Relaxed structures from a DFT study of CCH2CH2C adsorbed on Ir(111)

They can include metastable forms and reference structures, such as a clean host or a free molecule. Learned potentials proposed many of the starting structures, and made any amorphous part.

A slab (C4H4Ir96), relaxed in rev-vdW-DF2 with the first 64 atoms held:
104
Lattice="10.9144 0 0 -5.4572 9.4522 0 0 0 27.5" pbc="T T F"
Ir 1.364 0.788 6
Ir 4.093 0.788 6
Ir 6.822 0.788 6
Ir 9.55 0.788 6
Ir 0 3.151 6
Ir 2.729 3.151 6
Ir 5.457 3.151 6
Ir 8.186 3.151 6
Ir -1.364 5.514 6
Ir 1.364 5.514 6
Ir 4.093 5.514 6
Ir 6.822 5.514 6
Ir -2.729 7.877 6
Ir 0 7.877 6
Ir 2.729 7.877 6
Ir 5.457 7.877 6
Ir 0 0 8.228
Ir 2.729 0 8.228
Ir 5.457 0 8.228
Ir 8.186 0 8.228
Ir -1.364 2.363 8.228
Ir 1.364 2.363 8.228
Ir 4.093 2.363 8.228
Ir 6.822 2.363 8.228
Ir -2.729 4.726 8.228
Ir 0 4.726 8.228
Ir 2.729 4.726 8.228
Ir 5.457 4.726 8.228
Ir -4.093 7.089 8.228
Ir -1.364 7.089 8.228
Ir 1.364 7.089 8.228
Ir 4.093 7.089 8.228
Ir 0 1.575 10.456
Ir 2.729 1.575 10.456
Ir 5.457 1.575 10.456
Ir 8.186 1.575 10.456
Ir -1.364 3.938 10.456
Ir 1.364 3.938 10.456
Ir 4.093 3.938 10.456
Ir 6.822 3.938 10.456
Ir -2.729 6.301 10.456
Ir 0 6.301 10.456
Ir 2.729 6.301 10.456
Ir 5.457 6.301 10.456
Ir -4.093 8.665 10.456
Ir -1.364 8.665 10.456
Ir 1.364 8.665 10.456
Ir 4.093 8.665 10.456
Ir 1.364 0.788 12.684
Ir 4.093 0.788 12.684
Ir 6.822 0.788 12.684
Ir 9.55 0.788 12.684
Ir 0 3.151 12.684
Ir 2.729 3.151 12.684
Ir 5.457 3.151 12.684
Ir 8.186 3.151 12.684
Ir -1.364 5.514 12.684
Ir 1.364 5.514 12.684
Ir 4.093 5.514 12.684
Ir 6.822 5.514 12.684
Ir -2.729 7.877 12.684
Ir 0 7.877 12.684
Ir 2.729 7.877 12.684
Ir 5.457 7.877 12.684
Ir 0.016 0.002 14.9
Ir 2.729 0.008 14.915
Ir -1.345 2.372 14.913
Ir 1.366 2.358 14.875
Ir 4.083 2.353 14.905
Ir 6.824 2.358 14.905
Ir -2.721 4.732 14.893
Ir -0.004 4.723 14.877
Ir 2.739 4.721 14.882
Ir 5.458 4.72 14.899
Ir -4.086 7.092 14.899
Ir -1.358 7.078 14.918
Ir 1.359 7.069 14.916
Ir 4.09 7.089 14.898
Ir 0 9.443 14.896
Ir 2.729 9.45 14.899
Ir 5.456 1.562 17.09
Ir 8.184 1.56 17.084
Ir 1.416 3.946 17.105
Ir 4.134 3.945 17.074
Ir 6.832 3.926 17.086
Ir -2.76 6.312 17.083
Ir 2.772 6.305 17.076
Ir 5.461 6.294 17.083
Ir -4.084 8.62 17.083
Ir 1.367 8.648 17.087
Ir -1.346 8.659 17.1
Ir 4.097 8.662 17.082
Ir -0.038 1.525 17.168
Ir 2.76 1.553 17.23
Ir -1.421 3.919 17.164
Ir 0.007 6.309 17.223
C 1.317 2.382 18.406
C 0.012 4.64 18.401
C 1.033 2.816 19.825
C 0.248 4.186 19.822
H 0.851 4.952 20.337
H 0.466 2.038 20.363
H 1.994 2.947 20.351
H -0.706 4.095 20.368

A slab (C4H4Ir96), relaxed in rev-vdW-DF2 with the first 64 atoms held:
104
Lattice="10.9144 0 0 -5.4572 9.4522 0 0 0 27.5" pbc="T T F"
Ir 1.364 0.788 6
Ir 4.093 0.788 6
Ir 6.822 0.788 6
Ir 9.55 0.788 6
Ir 0 3.151 6
Ir 2.729 3.151 6
Ir 5.457 3.151 6
Ir 8.186 3.151 6
Ir -1.364 5.514 6
Ir 1.364 5.514 6
Ir 4.093 5.514 6
Ir 6.822 5.514 6
Ir -2.729 7.877 6
Ir 0 7.877 6
Ir 2.729 7.877 6
Ir 5.457 7.877 6
Ir 0 0 8.228
Ir 2.729 0 8.228
Ir 5.457 0 8.228
Ir 8.186 0 8.228
Ir -1.364 2.363 8.228
Ir 1.364 2.363 8.228
Ir 4.093 2.363 8.228
Ir 6.822 2.363 8.228
Ir -2.729 4.726 8.228
Ir 0 4.726 8.228
Ir 2.729 4.726 8.228
Ir 5.457 4.726 8.228
Ir -4.093 7.089 8.228
Ir -1.364 7.089 8.228
Ir 1.364 7.089 8.228
Ir 4.093 7.089 8.228
Ir 0 1.575 10.456
Ir 2.729 1.575 10.456
Ir 5.457 1.575 10.456
Ir 8.186 1.575 10.456
Ir -1.364 3.938 10.456
Ir 1.364 3.938 10.456
Ir 4.093 3.938 10.456
Ir 6.822 3.938 10.456
Ir -2.729 6.301 10.456
Ir 0 6.301 10.456
Ir 2.729 6.301 10.456
Ir 5.457 6.301 10.456
Ir -4.093 8.665 10.456
Ir -1.364 8.665 10.456
Ir 1.364 8.665 10.456
Ir 4.093 8.665 10.456
Ir 1.364 0.788 12.684
Ir 4.093 0.788 12.684
Ir 6.822 0.788 12.684
Ir 9.55 0.788 12.684
Ir 0 3.151 12.684
Ir 2.729 3.151 12.684
Ir 5.457 3.151 12.684
Ir 8.186 3.151 12.684
Ir -1.364 5.514 12.684
Ir 1.364 5.514 12.684
Ir 4.093 5.514 12.684
Ir 6.822 5.514 12.684
Ir -2.729 7.877 12.684
Ir 0 7.877 12.684
Ir 2.729 7.877 12.684
Ir 5.457 7.877 12.684
Ir 2.729 0.004 14.904
Ir 4.09 2.347 14.884
Ir -1.354 2.365 14.896
Ir 1.38 2.371 14.917
Ir 6.819 2.365 14.901
Ir -2.727 4.734 14.904
Ir 0 4.736 14.878
Ir 2.735 4.723 14.888
Ir 5.47 4.737 14.884
Ir -1.367 7.091 14.912
Ir 1.355 7.084 14.878
Ir 4.094 7.071 14.917
Ir 6.819 7.087 14.903
Ir -5.446 9.446 14.908
Ir -0.006 9.447 14.904
Ir 2.732 9.442 14.896
Ir -0.021 1.55 17.087
Ir 5.504 1.545 17.081
Ir 8.2 1.567 17.075
Ir -1.334 3.937 17.076
Ir 6.871 3.913 17.081
Ir -2.73 6.297 17.086
Ir 0.029 6.285 17.07
Ir 1.381 8.639 17.076
Ir -4.08 8.657 17.085
Ir -1.361 8.668 17.086
Ir 4.105 8.695 17.087
Ir 2.756 1.574 17.24
Ir 1.338 3.921 17.189
Ir 4.161 3.899 17.163
Ir 2.73 6.332 17.188
Ir 5.472 6.279 17.24
C 2.731 3.219 18.461
C 4.035 5.477 18.461
C 2.958 3.681 19.878
C 3.747 5.05 19.878
H 3.554 2.92 20.408
H 2 3.782 20.413
H 4.703 4.918 20.411
H 3.178 5.83 20.41
